Relaxed crystal structures

Dy2O2Te (I4/mmm), relaxed in PBE:
{"group": "I4/mmm", "cell": {"a": 3.933, "c": 12.524}, "sites": [["Dy", "4e", 0, 0, 0.3372], ["O", "4d", 0, 0.5, 0.25], ["Te", "2a", 0, 0, 0]]}

Ba3SiO4Te (P3m1), relaxed in PBE:
{"group": "P3m1", "cell": {"a": 5.876, "c": 7.305}, "sites": [["Ba", "1a", 0, 0, 0.972], ["Ba", "1b", "1/3", "2/3", 0.6445], ["Ba", "1c", "2/3", "1/3", 0.2488], ["Si", "1b", "1/3", "2/3", 0.0871], ["O", "1b", "1/3", "2/3", 0.3095], ["O", "3d", 0.4841, 0.5159, 0.0012], ["Te", "1a", 0, 0, 0.503]]}

Ba3SiO4Te (P1), relaxed in PBE:
{"group": "P1", "cell": {"a": 6.274, "b": 5.748, "c": 7.301, "alpha": 92.33, "beta": 87.67, "gamma": 121.28}, "sites": [["Ba", "1a", 0, 0, 0.955], ["Ba", "1a", 0.3828, 0.7089, 0.6019], ["Ba", "1a", 0.6213, 0.3243, 0.2083], ["Si", "1a", 0.3378, 0.6804, 0.0552], ["O", "1a", 0.463, 0.7863, 0.2573], ["O", "1a", 0.3936, 0.9506, 0.9401], ["O", "1a", 0.4753, 0.5345, -0.0562], ["O", "1a", 0.033, 0.4637, 0.0526], ["Te", "1a", 0.0314, 0.0065, 0.4835]]}

Ba3BeO3Te (P63/mmc), relaxed in PBE:
{"group": "P6_3/mmc", "cell": {"a": 5.76, "c": 14.472}, "sites": [["Ba", "2b", 0, 0, 0.25], ["Ba", "4f", "1/3", "2/3", 0.6219], ["Be", "2c", "1/3", "2/3", 0.25], ["O", "6h", 0.4899, 0.9798, 0.25], ["Te", "2a", 0, 0, 0]]}

Ba3BeO3Te (R-3c), relaxed in PBE:
{"group": "R-3c", "cell": {"a": 9.495, "c": 14.57}, "sites": [["Ba", "18e", 0.685, 0, 0.25], ["Be", "6a", 0, 0, 0.25], ["O", "18e", 0.1693, 0, 0.25], ["Te", "6b", 0, 0, 0]]}

Ba5(BO3)2Te2 (P-6m2), relaxed in PBE:
{"group": "P-6m2", "cell": {"a": 5.557, "c": 15.517}, "sites": [["Ba", "1a", 0, 0, 0], ["Ba", "2i", "2/3", "1/3", 0.1362], ["Ba", "2h", "1/3", "2/3", 0.3892], ["B", "1c", "1/3", "2/3", 0], ["B", "1f", "2/3", "1/3", 0.5], ["O", "3j", 0.4786, 0.5214, 0], ["O", "3k", 0.5221, 0.4779, 0.5], ["Te", "2g", 0, 0, 0.2276]]}

Ba2Be2O3Te (R32), relaxed in PBE:
{"group": "R32", "cell": {"a": 5.018, "c": 23.719}, "sites": [["Ba", "6c", 0, 0, 0.0799], ["Be", "6c", 0, 0, 0.3347], ["O", "9d", 0.3874, 0, 0], ["Te", "3b", 0, 0, 0.5]]}

Ba2Be3O4Te (P63/mmc), relaxed in PBE:
{"group": "P6_3/mmc", "cell": {"a": 5.491, "c": 15.543}, "sites": [["Ba", "4f", "1/3", "2/3", 0.62], ["Be", "6h", 0.1624, 0.3248, 0.25], ["O", "2c", "1/3", "2/3", 0.25], ["O", "6h", 0.8394, 0.6788, 0.25], ["Te", "2a", 0, 0, 0]]}
